Relaxed point defects in CdIn2SnAs4 (I-42m)

Each is one defect in a periodic cell, named by the atoms that it adds and removes. Nearby atoms may have rearranged, and its site needn't be the most stable one. Unless it was free, the lattice is the bulk crystal's, which may come from another functional.

One interstitial In atom (As24Cd6In13Sn6, charge +3), relaxed in r2SCAN+rVV10:
49
Lattice="3.0503 -9.151 -6.0296 3.0503 9.151 -6.0296 9.151 -3.0503 6.0296" pbc="T T T"
In 6.242 -2.985 -8.947
As 7.653 -4.622 -7.5
As 4.565 -1.551 -7.528
As 10.65 -1.44 -7.532
As 7.584 1.508 -7.547
As 4.594 4.614 -7.535
Cd 9.134 -2.982 -6.06
Sn 6.069 0.009 -6.07
Cd 9.138 2.998 -6.071
Cd 3.042 -9.098 -6.006
Sn 6.138 -6.113 -5.987
Cd 3.098 -3.116 -6.005
Cd 3.132 3.064 -6.046
Sn 6.098 6.099 -6.01
As 7.533 -1.527 -4.576
As 10.718 1.553 -4.557
As 7.628 4.551 -4.565
As 4.586 7.632 -4.559
As 7.649 -7.619 -4.511
As 4.629 -4.61 -4.516
As 10.619 -4.484 -4.5
As 13.741 -1.439 -4.537
As 4.531 1.445 -4.535
In 9.14 -0.007 -3.234
In 12.347 -3.082 -3.108
In 5.979 3.087 -3.14
In 6.071 -9.114 -3.042
In 3.07 -6.063 -2.992
In 9.171 -6.106 -3.017
In 6.107 -3.067 -3.007
In 3.038 -0.049 -2.974
In 12.192 3.046 -2.99
In 8.988 6.071 -2.935
As 10.649 -7.606 -1.47
As 7.605 -4.627 -1.535
As 4.572 -1.582 -1.504
As 10.6 -1.618 -1.549
As 1.605 1.516 -1.453
As 7.695 1.616 -1.543
As 10.709 4.666 -1.547
Sn 9.148 -9.132 0
Sn 9.167 -3.28 0.013
Cd 6.021 -0.017 -0.012
In 9.156 0.001 -0.003
Sn 9.142 3.29 -0.003
As 10.726 -4.655 1.535
As 7.71 -1.629 1.544
As 10.606 1.64 1.536
In 9.167 -0.007 3.222

One interstitial In atom (As24Cd6In13Sn6, charge +1), relaxed in r2SCAN+rVV10:
49
Lattice="3.0503 -9.151 -6.0296 3.0503 9.151 -6.0296 9.151 -3.0503 6.0296" pbc="T T T"
Cd 6.122 0 -11.935
In 6.132 -3.05 -9.004
In 9.187 0.006 -8.986
In 6.114 3.069 -9.004
As 7.633 -4.573 -7.482
As 4.632 -1.479 -7.533
As 10.723 -1.489 -7.474
As 7.644 1.54 -7.515
As 4.569 4.594 -7.52
Sn 6.14 -6.077 -5.98
Cd 9.192 -3.042 -6.002
Sn 6.135 0.023 -6.022
Sn 12.227 0.032 -5.967
Cd 3.054 3.057 -6.01
Sn 6.064 6.082 -5.997
Cd 9.092 3.032 -5.915
As 4.563 -4.599 -4.555
As 7.635 -7.587 -4.488
As 10.707 -4.585 -4.486
As 7.643 -1.494 -4.526
As 13.73 -1.488 -4.489
As 4.631 1.544 -4.529
As 10.707 1.537 -4.491
As 7.594 4.627 -4.475
As 4.626 7.612 -4.468
In 6.089 -3.045 -3.096
In 3.064 -0.002 -3.111
In 12.219 -3.031 -2.991
In 9.172 0.013 -3.002
In 6.1 3.076 -2.967
In 8.98 -5.903 -2.803
As 4.44 -1.653 -1.628
As 10.828 4.738 -1.637
As 10.651 -7.646 -1.511
As 10.681 -1.519 -1.497
As 7.721 1.607 -1.488
As 1.69 1.4 -1.364
As 7.473 -4.429 -1.345
Cd 5.931 -0.12 -0.251
Cd 12.238 -6.103 -0.087
Sn 9.365 3.25 -0.096
Sn 9.169 -2.995 0.01
As 10.703 -4.561 1.403
As 7.669 -1.463 1.487
In 7.563 1.482 1.508
As 10.694 1.538 1.536
In 9.235 -6.072 2.968
In 6.092 -2.954 2.989
In 9.343 -0.158 3.211

Cd in place of one As atom (As23Cd7In12Sn6, charge -1), loosely relaxed in r2SCAN+rVV10:
48
Lattice="3.0503 -9.151 -6.0296 3.0503 9.151 -6.0296 9.151 -3.0503 6.0296" pbc="T T T"
In 6.092 -2.922 -9.011
As 10.621 -1.548 -7.671
As 7.623 -4.524 -7.585
Cd 7.693 1.535 -7.473
As 4.726 4.457 -7.516
As 4.588 -1.445 -7.448
Sn 6.092 -6.029 -6.113
Sn 12.097 -0.031 -6.144
Cd 15.189 -3.075 -5.996
Cd 9.102 -2.977 -6.03
Cd 3.075 3.078 -5.982
Sn 6.062 6.089 -5.978
Sn 6.062 0.116 -5.877
As 7.753 -7.511 -4.75
As 4.547 -4.556 -4.624
As 10.709 -4.502 -4.555
As 13.59 -1.498 -4.643
As 7.618 4.496 -4.587
As 7.522 -1.565 -4.457
As 4.632 7.727 -4.476
As 10.743 1.414 -4.438
As 4.448 1.485 -4.376
In 3.109 -6.272 -3.216
In 6.308 -8.942 -3.145
In 9.176 -6.047 -3.086
In 6.039 -3.131 -2.991
In 12.237 -3.015 -2.98
In 9.128 -0.089 -3
In 6.075 3.03 -3.008
In 9.146 6.012 -3.047
In 2.946 -0.045 -2.915
In 12.265 2.923 -2.923
As 10.608 -7.638 -1.554
As 7.666 -4.582 -1.5
As 4.525 -1.591 -1.481
As 7.677 1.544 -1.523
As 1.459 1.554 -1.458
As 10.688 4.513 -1.511
As 10.69 -1.529 -1.446
Cd 12.126 -6.074 -0.074
Cd 6.17 -0.074 -0.109
Sn 9.17 -3.07 0.023
Sn 9.146 3.071 0.016
Cd 6.334 -6.131 0.107
As 10.627 -4.625 1.543
As 7.632 -1.566 1.504
As 10.684 1.598 1.525
In 9.145 0.016 2.996

Cd in place of one As atom (As23Cd7In12Sn6, charge -3), loosely relaxed in r2SCAN+rVV10:
48
Lattice="3.0503 -9.151 -6.0296 3.0503 9.151 -6.0296 9.151 -3.0503 6.0296" pbc="T T T"
Cd 6.076 -0.001 -11.887
As 7.757 -1.334 -10.345
In 6.104 -2.905 -8.995
Cd 7.145 1.075 -8.038
As 7.607 -4.584 -7.578
As 10.734 -1.655 -7.631
As 4.468 4.689 -7.566
As 4.478 -1.565 -7.406
Cd 8.852 2.677 -6.553
Sn 6.089 -6.094 -6.06
Cd 9.115 -3.026 -6.053
Sn 12.127 -0.137 -6.011
Cd 3.109 3.04 -6.011
Sn 6.074 -0.045 -5.888
Sn 5.961 6.063 -5.89
As 7.775 -7.556 -4.697
As 4.618 -4.448 -4.662
As 10.526 1.557 -4.718
As 7.685 4.367 -4.732
As 10.775 -4.484 -4.532
As 7.608 -1.578 -4.421
As 13.832 -1.342 -4.414
As 4.509 1.447 -4.408
In 9.197 -6.017 -3.086
In 9.208 0.021 -3.054
In 6.13 3.049 -3.051
In 12.018 3.023 -3.076
In 9.128 5.928 -3.124
In 6.12 -3.118 -2.951
In 12.35 -2.974 -2.98
In 6.439 -8.895 -2.857
In 3.187 -5.793 -2.904
In 2.974 -0.069 -2.939
As 10.526 -7.74 -1.578
As 7.613 -4.687 -1.455
As 4.486 -1.658 -1.469
As 10.695 -1.519 -1.506
As 1.462 1.513 -1.459
As 7.678 1.53 -1.512
As 10.674 4.594 -1.439
Cd 11.987 -6.177 -0.092
Sn 9.151 -3.078 -0.055
Cd 6.129 -0.104 -0.127
Sn 9.16 3.056 0.023
As 10.591 -4.604 1.512
As 7.635 -1.594 1.473
As 10.709 1.574 1.531
In 9.144 -0.006 2.99

Cd in place of one As atom (As23Cd7In12Sn6, charge -2, atomic moments summing to 0.5 μB), relaxed in r2SCAN+rVV10:
48
Lattice="3.0503 -9.151 -6.0296 3.0503 9.151 -6.0296 9.151 -3.0503 6.0296" pbc="T T T"
In 6.092 -2.931 -9.019
As 10.663 -1.577 -7.653
As 7.611 -4.544 -7.575
As 4.564 -1.465 -7.468
Cd 7.679 1.557 -7.479
As 4.639 4.542 -7.543
Sn 6.092 -6.049 -6.083
Sn 12.121 -0.063 -6.118
Cd 15.213 -3.08 -5.964
Cd 9.11 -2.985 -6.039
Cd 3.095 3.08 -5.989
Sn 6.048 6.072 -5.985
Sn 6.104 0.068 -5.927
As 7.719 -7.562 -4.709
As 4.546 -4.535 -4.634
As 10.713 -4.513 -4.55
As 13.673 -1.457 -4.593
As 7.622 4.511 -4.569
As 10.728 1.435 -4.478
As 4.652 7.699 -4.473
As 7.531 -1.588 -4.446
As 4.482 1.458 -4.416
In 6.248 -8.978 -3.053
In 3.121 -6.165 -3.095
In 9.164 -6.066 -3.094
In 6.049 -3.148 -2.981
In 12.261 -2.999 -3.007
In 9.141 -0.076 -3.025
In 6.07 3.03 -3.023
In 9.154 6.021 -3.041
In 2.962 -0.042 -2.932
In 12.206 2.974 -2.949
As 10.597 -7.655 -1.557
As 7.676 -4.596 -1.49
As 4.526 -1.6 -1.484
As 10.71 -1.51 -1.473
As 1.467 1.544 -1.46
As 7.677 1.54 -1.536
As 10.679 4.542 -1.488
Cd 12.114 -6.082 -0.088
Cd 6.157 -0.062 -0.106
Sn 9.187 -3.054 -0.012
Sn 9.144 3.065 0.01
Cd 6.272 -6.12 0.079
As 10.622 -4.611 1.527
As 7.64 -1.569 1.487
As 10.68 1.584 1.521
In 9.143 0.009 2.996

Cd in place of one Sn atom (As24Cd7In12Sn5, charge -2), relaxed in r2SCAN+rVV10:
48
Lattice="3.0503 -9.151 -6.0296 3.0503 9.151 -6.0296 9.151 -3.0503 6.0296" pbc="T T T"
Cd 6.074 -0.011 -12.005
In 6.026 -3.042 -9.038
As 7.595 -4.553 -7.53
As 4.601 -1.5 -7.541
As 10.665 -1.514 -7.545
As 7.606 1.504 -7.541
As 4.605 4.575 -7.535
Cd 9.126 3.012 -6.062
Sn 6.09 -6.071 -6.03
Cd 9.115 -3.026 -5.99
Cd 6.108 -0.006 -6.018
Sn 12.184 -0.018 -6.024
Cd 3.107 3.026 -5.98
As 7.632 -7.616 -4.581
As 10.681 -4.598 -4.566
As 4.591 -4.535 -4.546
As 7.618 -1.509 -4.518
As 13.694 -1.496 -4.495
As 4.598 1.495 -4.516
As 10.675 1.492 -4.516
As 7.598 4.562 -4.527
As 4.596 7.599 -4.504
In 6.09 -9.082 -3.011
In 3.128 -6.099 -3.011
In 9.143 -6.097 -3.031
In 12.212 -3.119 -3.002
In 6.176 -3.043 -3.018
In 9.163 -0.092 -3.013
In 3.058 0.066 -3.012
In 6.023 3.037 -3.014
In 12.208 3.033 -3.013
In 9.132 6.09 -3.018
As 7.658 1.536 -1.554
As 10.637 -7.649 -1.503
As 7.657 -4.584 -1.464
As 4.557 -1.554 -1.527
As 10.722 -1.552 -1.475
As 1.501 1.534 -1.461
As 10.663 4.555 -1.499
Cd 12.21 -6.066 -0.076
Cd 6.12 -0.006 -0.06
Sn 9.184 -3.055 0.008
Sn 3.052 -3.046 0.006
Sn 9.135 3.028 -0.01
As 10.683 -4.568 1.519
As 7.636 -1.548 1.492
As 10.652 1.513 1.468
In 9.144 -0.001 3.02

Cd in place of one Sn atom (As24Cd7In12Sn5, charge -1, atomic moments summing to 0.6 μB), relaxed in r2SCAN+rVV10:
48
Lattice="3.0503 -9.151 -6.0296 3.0503 9.151 -6.0296 9.151 -3.0503 6.0296" pbc="T T T"
Cd 6.077 -0.01 -12.003
In 6.028 -3.034 -9.051
As 7.585 -4.546 -7.53
As 4.579 -1.513 -7.537
As 10.665 -1.512 -7.547
As 7.62 1.508 -7.534
As 4.607 4.565 -7.528
Cd 6.103 -0.006 -6.065
Cd 9.133 3.019 -6.059
Sn 6.089 -6.074 -6.034
Cd 9.109 -3.011 -6.011
Sn 12.188 -0.017 -6.035
Cd 3.112 3.018 -5.991
Sn 6.099 6.102 -6.021
As 7.631 -7.616 -4.583
As 10.673 -4.59 -4.567
As 4.59 -4.543 -4.542
As 7.601 -1.498 -4.492
As 13.697 -1.493 -4.496
As 4.61 1.479 -4.489
As 10.686 1.495 -4.519
As 7.603 4.563 -4.526
As 4.596 7.603 -4.503
In 6.094 -9.083 -3.022
In 3.127 -6.103 -3.013
In 9.143 -6.101 -3.04
In 6.157 -3.052 -3.006
In 12.212 -3.11 -3.018
In 9.172 -0.066 -3.013
In 3.048 0.05 -2.996
In 12.211 3.032 -3.012
In 6.041 3.052 -3.01
In 9.136 6.088 -3.021
As 10.641 -7.646 -1.506
As 7.662 -4.588 -1.467
As 4.556 -1.554 -1.511
As 10.722 -1.556 -1.475
As 1.497 1.536 -1.46
As 7.652 1.534 -1.542
As 10.671 4.561 -1.498
Cd 12.2 -6.076 -0.063
Sn 9.182 -3.057 0.008
Cd 6.121 -0.01 -0.05
Sn 9.141 3.034 -0.026
As 10.682 -4.571 1.524
As 7.635 -1.551 1.493
As 10.654 1.51 1.472
In 9.141 -0.006 3.016

Cd in place of one In atom (As24Cd7In11Sn6, charge -1), relaxed in r2SCAN+rVV10:
48
Lattice="3.0503 -9.151 -6.0296 3.0503 9.151 -6.0296 9.151 -3.0503 6.0296" pbc="T T T"
In 6.1 -3.035 -9.05
In 9.134 0.012 -9.012
As 7.624 -4.59 -7.555
As 4.59 -1.502 -7.533
As 10.689 -1.519 -7.545
As 7.604 1.515 -7.535
As 4.601 4.587 -7.537
Sn 6.1 -6.07 -6.024
Cd 3.08 -3.057 -6.023
Cd 9.152 -3.053 -6.037
Cd 15.22 -3.04 -6.029
Sn 6.137 0 -6.035
Sn 12.204 -0.032 -6.017
Cd 9.151 3.01 -6.04
Cd 3.063 3.076 -6.042
Sn 6.068 6.102 -6.033
As 7.616 4.588 -4.558
As 7.599 -7.619 -4.534
As 4.592 -4.598 -4.527
As 10.677 -4.601 -4.523
As 7.624 -1.521 -4.517
As 13.715 -1.505 -4.526
As 4.596 1.504 -4.545
As 10.71 1.51 -4.524
As 4.587 7.634 -4.531
Cd 3.051 -6.1 -3.017
In 9.137 -6.116 -3.008
In 6.09 -3.065 -3.031
In 12.214 -3.042 -3.041
In 3.055 0.004 -3.017
In 9.169 -0.001 -3.014
In 6.11 3.05 -3.034
In 12.216 3.038 -2.982
In 9.142 6.094 -3.028
As 10.655 -7.64 -1.485
As 7.632 -4.567 -1.497
As 4.559 -1.548 -1.504
As 10.674 -1.545 -1.497
As 1.545 1.538 -1.495
As 7.64 1.533 -1.508
As 10.652 4.56 -1.511
Sn 9.154 -3.056 0.003
Cd 6.091 -0.001 -0.006
Sn 9.145 3.051 0.004
As 10.664 -4.571 1.501
As 7.642 -1.537 1.498
As 10.655 1.535 1.505
In 9.146 0.001 3.035

Sn in place of one Cd atom (As24Cd5In12Sn7, charge +2), relaxed in r2SCAN+rVV10:
48
Lattice="3.0503 -9.151 -6.0296 3.0503 9.151 -6.0296 9.151 -3.0503 6.0296" pbc="T T T"
In 6.034 -3.068 -9.013
As 10.648 -1.531 -7.552
As 7.585 -4.605 -7.549
As 4.584 -1.512 -7.505
As 7.607 1.512 -7.485
As 4.589 4.557 -7.533
Sn 6.104 -6.082 -5.976
Cd 9.109 -3.059 -6.04
Sn 6.086 -0.002 -5.994
Cd 3.055 3.027 -6.027
As 7.63 -7.619 -4.541
As 4.583 -4.568 -4.522
As 10.666 -4.582 -4.543
As 7.612 -1.516 -4.528
As 13.709 -1.52 -4.528
As 4.576 1.517 -4.504
As 10.704 1.496 -4.523
As 7.597 4.596 -4.515
As 4.581 7.607 -4.525
In 6.103 -9.082 -2.994
In 3.115 -6.094 -2.99
In 9.136 -6.088 -3.011
In 6.12 -3.051 -3.005
In 12.179 -3.113 -2.992
In 3.066 -0.061 -3.036
In 9.158 -0.016 -3.022
In 6.099 3.046 -3
As 10.656 -7.629 -1.509
As 7.636 -4.567 -1.494
As 4.591 -1.526 -1.501
As 10.688 -1.533 -1.521
As 1.534 1.529 -1.508
As 7.683 1.563 -1.523
As 10.663 4.549 -1.52
Sn 9.12 -9.142 -0.058
Sn 3.079 -3.062 -0.052
Cd 6.111 -6.089 0.018
Cd 12.196 -6.111 -0.005
Sn 9.168 -3.05 -0.029
Cd 6.131 0.032 -0.028
Sn 12.191 6.09 -0.007
Sn 9.142 3.031 0.063
As 10.664 -4.565 1.473
As 7.648 -1.541 1.454
As 10.67 1.5 1.509
In 9.216 -6.13 2.985
In 6.089 -2.994 2.976
In 9.084 0.003 2.999

Sn in place of one In atom (As24Cd6In11Sn7, charge -1), relaxed in r2SCAN+rVV10:
48
Lattice="3.0503 -9.151 -6.0296 3.0503 9.151 -6.0296 9.151 -3.0503 6.0296" pbc="T T T"
In 9.156 -0.014 -9.052
In 6.094 -3.049 -9.044
As 7.622 -4.593 -7.569
As 4.594 -1.52 -7.522
As 10.683 -1.526 -7.544
As 7.621 1.451 -7.506
As 4.547 4.625 -7.503
Sn 6.123 -6.101 -6.062
Cd 9.146 -3.057 -6.045
Sn 6.112 -0.037 -5.985
Cd 3.05 3.029 -6.023
Sn 6.095 6.119 -6.004
As 4.605 -4.568 -4.576
As 7.606 -7.624 -4.545
As 10.684 -4.586 -4.536
As 7.645 -1.543 -4.495
As 13.719 -1.492 -4.518
As 4.597 1.51 -4.518
As 10.697 1.522 -4.525
As 7.625 4.581 -4.55
As 4.558 7.632 -4.524
Sn 3.079 -6.071 -2.977
In 9.145 -6.098 -3.033
In 6.114 -3.058 -2.994
In 12.214 -3.063 -3.005
In 3.05 -0.002 -3.017
In 9.172 0.003 -3.011
In 6.124 3.053 -3.022
In 9.15 6.1 -3.014
As 10.647 -7.644 -1.522
As 7.651 -4.576 -1.493
As 10.675 -1.551 -1.502
As 4.552 -1.549 -1.505
As 1.535 1.538 -1.518
As 7.642 1.531 -1.505
As 10.644 4.572 -1.489
Cd 12.199 -12.186 -0.009
Sn 9.133 -9.145 -0.016
Cd 6.105 -6.115 -0.017
Cd 12.175 -6.096 -0.025
Sn 9.155 -3.046 0.004
Cd 6.099 -0.006 -0.012
Sn 9.146 3.052 0.005
As 10.665 -4.569 1.501
As 7.63 -1.539 1.496
As 10.664 1.535 1.491
In 9.13 -6.073 3.019
In 9.147 0.006 3.006

In in place of one As atom (As23Cd6In13Sn6, charge -2), relaxed in r2SCAN+rVV10:
48
Lattice="3.0503 -9.151 -6.0296 3.0503 9.151 -6.0296 9.151 -3.0503 6.0296" pbc="T T T"
Cd 6.083 -0.013 -11.998
In 6.094 -3.007 -9.041
As 10.69 -1.571 -7.591
As 4.556 4.621 -7.562
As 7.598 -4.591 -7.545
As 4.563 -1.516 -7.508
In 7.697 1.616 -7.534
Sn 12.139 -0.04 -6.071
Sn 6.089 -6.091 -6.021
Cd 9.136 -3.04 -6.038
Sn 6.13 0.011 -6.005
Cd 3.108 3.057 -6.013
Sn 6.08 6.057 -6.027
As 7.66 -7.634 -4.614
As 4.559 -4.534 -4.594
As 13.697 -1.458 -4.565
As 10.702 -4.572 -4.532
As 7.573 -1.579 -4.483
As 4.541 1.449 -4.478
As 10.717 1.499 -4.506
As 7.617 4.584 -4.499
As 4.625 7.6 -4.543
In 9.135 -6.105 -3.055
In 9.161 -0.04 -3.053
In 6.128 -9.149 -3.03
In 3.031 -6.056 -3.034
In 6.091 -3.119 -2.984
In 12.258 -3.03 -3.028
In 3.008 -0.016 -2.961
In 6.073 3.031 -3.029
In 12.176 3.063 -2.992
As 10.613 -7.662 -1.53
As 7.682 -4.577 -1.466
As 4.554 -1.578 -1.493
As 10.722 -1.504 -1.515
As 1.496 1.536 -1.467
As 7.672 1.533 -1.545
As 10.663 4.569 -1.476
Cd 12.142 -6.095 -0.064
Cd 6.14 -0.017 -0.066
Sn 9.205 -3.024 -0.032
Sn 9.145 3.045 0.002
Cd 6.171 -6.055 0.086
As 10.647 -4.57 1.505
As 7.654 -1.554 1.478
As 10.672 1.539 1.5
In 6.121 -3.069 3.017
In 9.144 0.001 3.012

In in place of one As atom (As23Cd6In13Sn6, charge -1, atomic moments summing to 0.5 μB), loosely relaxed in r2SCAN+rVV10:
48
Lattice="3.0503 -9.151 -6.0296 3.0503 9.151 -6.0296 9.151 -3.0503 6.0296" pbc="T T T"
Cd 6.076 -0.004 -12.005
In 6.094 -2.995 -9.03
As 7.604 -4.576 -7.553
As 10.702 -1.599 -7.583
As 4.576 -1.489 -7.506
In 7.691 1.581 -7.542
As 4.57 4.602 -7.539
Sn 6.079 -6.075 -6.05
Sn 12.155 -0.039 -6.089
Cd 9.118 -3.038 -6.024
Sn 6.107 0.014 -5.958
Cd 3.084 3.058 -6.004
Sn 6.058 6.096 -6.023
As 7.691 -7.589 -4.657
As 4.549 -4.533 -4.614
As 13.677 -1.464 -4.564
As 10.706 -4.558 -4.541
As 7.559 -1.585 -4.469
As 10.716 1.448 -4.49
As 4.519 1.457 -4.465
As 7.58 4.551 -4.546
As 4.63 7.658 -4.492
In 6.274 -9.116 -3.051
In 3.038 -6.068 -3.069
In 9.158 -6.092 -3.065
In 6.059 -3.122 -2.991
In 12.241 -3.028 -3.017
In 9.139 -0.067 -3.025
In 2.992 -0.023 -2.961
In 6.061 3.019 -3.016
In 12.183 3.036 -2.984
In 9.169 6.039 -3.043
As 10.621 -7.653 -1.539
As 7.685 -4.564 -1.499
As 4.541 -1.573 -1.496
As 10.702 -1.524 -1.49
As 1.489 1.537 -1.474
As 7.673 1.539 -1.54
As 10.669 4.555 -1.479
Cd 12.139 -6.074 -0.072
Cd 6.147 -0.032 -0.088
Sn 9.186 -3.036 -0.003
Sn 9.146 3.048 0.008
Cd 6.269 -6.041 0.113
As 10.638 -4.585 1.511
As 7.636 -1.552 1.484
As 10.673 1.552 1.509
In 9.144 0 3.005

In in place of one Cd atom (As24Cd5In13Sn6, charge +1), relaxed in r2SCAN+rVV10:
48
Lattice="3.0503 -9.151 -6.0296 3.0503 9.151 -6.0296 9.151 -3.0503 6.0296" pbc="T T T"
In 6.068 -3.06 -9.03
As 7.598 -4.598 -7.539
As 4.588 -1.514 -7.52
As 10.671 -1.523 -7.541
As 7.611 1.509 -7.511
As 4.59 4.57 -7.534
Sn 6.1 -6.094 -6.002
Cd 9.13 -3.055 -6.038
Sn 6.094 -0.001 -6.01
Cd 3.053 3.036 -6.031
As 7.622 -7.618 -4.537
As 4.585 -4.581 -4.526
As 10.679 -4.586 -4.539
As 7.612 -1.517 -4.53
As 13.71 -1.519 -4.527
As 4.582 1.513 -4.518
As 10.697 1.502 -4.53
As 7.604 4.591 -4.525
As 4.586 7.607 -4.526
In 6.103 -9.12 -3.004
In 3.082 -6.101 -3.004
In 9.143 -6.094 -3.014
In 6.108 -3.051 -3.008
In 12.188 -3.083 -2.999
In 3.056 -0.031 -3.026
In 9.154 -0.008 -3.019
In 6.099 3.047 -3.006
As 10.659 -7.635 -1.505
As 7.636 -4.566 -1.499
As 4.573 -1.534 -1.502
As 10.672 -1.539 -1.51
As 1.537 1.535 -1.509
As 7.659 1.547 -1.511
As 10.664 4.554 -1.517
Sn 9.139 -9.15 -0.025
Cd 6.105 -6.096 0.007
Cd 12.2 -6.107 -0.004
Sn 3.06 -3.057 -0.023
Sn 9.156 -3.052 -0.01
Cd 6.113 0.012 -0.015
Sn 9.148 3.042 0.028
In 12.196 6.096 -0.007
As 10.663 -4.567 1.485
As 7.643 -1.539 1.479
As 10.667 1.519 1.5
In 9.183 -6.119 2.999
In 6.094 -3.024 2.995
In 9.119 0.004 3.008

Sn in place of one In atom (As48Cd12In23Sn13, charge +1), relaxed in r2SCAN+rVV10:
96
Lattice="-9.151 -9.151 -6.0296 9.151 -9.151 -6.0296 6.1006 -6.1006 12.0593" pbc="T T T"
Sn -0.002 -15.254 -9.043
As 1.514 -16.789 -7.527
As -1.515 -13.716 -7.527
As 4.601 -13.712 -7.532
Cd 3.058 -15.219 -6.026
Sn 0.03 -12.194 -6.015
Sn 6.108 -12.202 -6.022
Cd -9.123 -9.161 -6.037
As 1.518 -19.803 -4.541
As 4.579 -16.794 -4.547
As -4.581 -13.71 -4.536
As 1.517 -13.716 -4.512
As 7.611 -13.723 -4.523
As -1.524 -10.704 -4.538
As 4.595 -10.678 -4.535
As -4.578 -7.611 -4.525
As 1.502 -7.617 -4.53
As 7.613 -7.614 -4.53
In 3.041 -18.288 -3.022
In 6.092 -15.261 -3.015
In -0.006 -15.247 -2.995
In -3.056 -12.203 -3.009
In 3.059 -12.189 -3.006
In 9.153 -12.217 -3.013
In -6.089 -9.166 -3.046
In -0.004 -9.16 -3.022
In 6.085 -9.162 -2.977
In -3.036 -6.096 -3.016
In 3.031 -6.105 -3.016
As 4.565 -19.837 -1.519
As 1.533 -16.765 -1.493
As 7.633 -16.773 -1.491
As -1.546 -13.736 -1.491
As 4.565 -13.74 -1.499
As -4.575 -10.657 -1.497
As 1.53 -10.665 -1.499
As 7.636 -10.679 -1.498
As -1.536 -7.644 -1.508
As 4.543 -7.638 -1.497
As 1.527 -4.568 -1.501
Sn 3.04 -21.319 -0.016
Cd 6.065 -18.29 -0.009
Sn 3.041 -15.243 -0.005
Sn 9.146 -15.25 -0.005
Cd -0.007 -12.198 0.002
Cd 6.091 -12.206 0.015
Sn 3.036 -9.158 0.008
Sn 9.116 -9.16 0.012
Sn -3.048 -9.15 -0.01
Cd -0.005 -6.106 -0.001
Cd 6.088 -6.129 0.008
Sn 3.046 -3.066 -0.01
As 7.633 -19.844 1.496
As 10.649 -16.772 1.496
As 4.561 -16.748 1.504
As 1.53 -13.737 1.502
As 7.645 -13.739 1.507
As -1.544 -10.658 1.498
As 4.551 -10.665 1.51
As 1.531 -7.639 1.505
As 7.634 -7.634 1.516
As 1.538 -1.555 1.501
In 3.034 -18.291 2.98
In 9.159 -18.29 3.044
In 0.009 -15.266 3.01
In 12.197 -15.259 3.01
In 6.096 -15.236 3.02
In -3.054 -12.205 2.996
In 3.035 -12.2 3.023
In 9.155 -12.192 3.015
In 6.087 -9.155 3.024
In -0.011 -9.149 3.012
In 3.055 -6.104 3.009
As 1.521 -16.803 4.538
As 7.61 -16.779 4.531
As -1.518 -13.721 4.513
As 4.582 -13.705 4.534
As 10.698 -13.715 4.533
As 1.495 -10.679 4.541
As 7.609 -10.692 4.528
As 4.58 -7.614 4.533
As 1.517 -4.598 4.527
Cd 3.055 -15.254 6.023
Cd 9.152 -15.24 6.033
Sn 0.007 -12.238 6.012
Sn 6.098 -12.199 6.031
Cd 3.047 -9.152 6.033
Cd 9.135 -9.146 6.024
Sn 6.094 -6.105 6.028
Cd 3.045 -3.054 6.024
As 4.591 -10.682 7.532
As 10.671 -10.693 7.53
As 7.607 -7.612 7.534
As 4.578 -4.595 7.525
In 6.098 -9.145 9.051
As 4.558 -7.63 10.57

In in place of one Sn atom (As48Cd12In25Sn11, charge -1), relaxed in r2SCAN+rVV10:
96
Lattice="-9.151 -9.151 -6.0296 9.151 -9.151 -6.0296 6.1006 -6.1006 12.0593" pbc="T T T"
Cd 0.005 -18.296 -12.046
As -1.534 -16.76 -10.541
In 0.045 -15.263 -9.036
As 1.521 -16.786 -7.525
As -1.503 -13.726 -7.537
As 4.599 -13.709 -7.522
Cd 3.042 -21.34 -6.011
In 0.006 -18.301 -6.028
Cd -3.028 -15.26 -6.008
Cd 3.045 -15.259 -6.044
Sn -6.103 -12.189 -6.026
Sn 0.004 -12.215 -6.035
Sn 6.109 -12.2 -6.028
Cd 3.042 -9.156 -6.03
As 1.518 -19.817 -4.527
As 4.579 -16.798 -4.52
As -4.587 -13.706 -4.539
As 1.509 -13.723 -4.522
As 7.622 -13.726 -4.543
As -7.609 -10.688 -4.518
As -1.508 -10.698 -4.532
As 4.58 -10.692 -4.539
As -4.569 -7.618 -4.546
As 1.517 -7.607 -4.524
In 3.047 -18.346 -3.017
In -0.033 -15.265 -3.02
In 6.097 -15.25 -3.024
In -3.054 -12.201 -3.008
In 3.054 -12.213 -3.02
In 9.119 -12.188 -3.009
In 0.004 -9.153 -3.019
In 6.119 -9.19 -3.009
In -6.11 -9.111 -3.008
In -3.052 -6.096 -3.021
In 3.071 -6.103 -3.013
As 4.585 -19.837 -1.48
As 1.541 -16.768 -1.515
As 7.646 -16.75 -1.505
As -1.527 -13.724 -1.485
As 4.56 -13.75 -1.494
As -4.571 -10.658 -1.509
As 1.551 -10.658 -1.502
As 7.644 -10.664 -1.498
As -1.54 -7.644 -1.508
As 4.585 -7.641 -1.507
As 1.551 -4.563 -1.502
Sn 3.067 -21.367 -0.002
Cd 0.009 -18.308 -0.016
Cd 6.113 -18.285 0.001
Sn -3.043 -15.251 -0.005
Sn 3.045 -15.267 -0.013
Sn 9.155 -15.234 -0.005
Cd 0.01 -12.189 0.007
Cd 6.111 -12.188 -0.032
Sn -3.062 -9.15 -0.003
Sn 3.072 -9.147 -0.003
Cd 0.007 -6.107 -0.012
As 1.551 -19.844 1.491
As 7.646 -19.829 1.489
As -1.525 -16.767 1.494
As 4.564 -16.759 1.503
As 10.66 -16.75 1.509
As -4.551 -13.743 1.496
As 1.547 -13.744 1.496
As 7.645 -13.726 1.501
As -1.54 -10.655 1.505
As 4.582 -10.659 1.502
As 1.552 -7.635 1.497
As 7.641 -7.641 1.502
In 3.064 -18.312 3.017
In 9.159 -18.305 3.018
In 0.011 -15.254 3.014
In 6.112 -15.244 3.003
In 12.21 -15.245 3.022
In -3.047 -12.204 3.021
In 3.064 -12.197 3
In 9.188 -12.191 3.008
In 0.005 -9.141 3.01
In 6.112 -9.114 3.009
In 3.059 -6.09 3.021
As 1.524 -16.795 4.526
As 7.61 -16.794 4.523
As -1.5 -13.715 4.533
As 4.601 -13.708 4.522
As 10.686 -13.726 4.545
As 1.521 -10.689 4.518
As 7.614 -10.691 4.516
As 4.577 -7.617 4.547
As 1.515 -4.574 4.52
Cd 3.068 -15.253 6.016
Sn 0.013 -12.196 6.029
Sn 6.114 -12.195 6.023
Cd 3.041 -9.15 6.041
As 4.597 -10.688 7.53
In 6.114 -9.15 9.045
As 4.576 -7.637 10.562
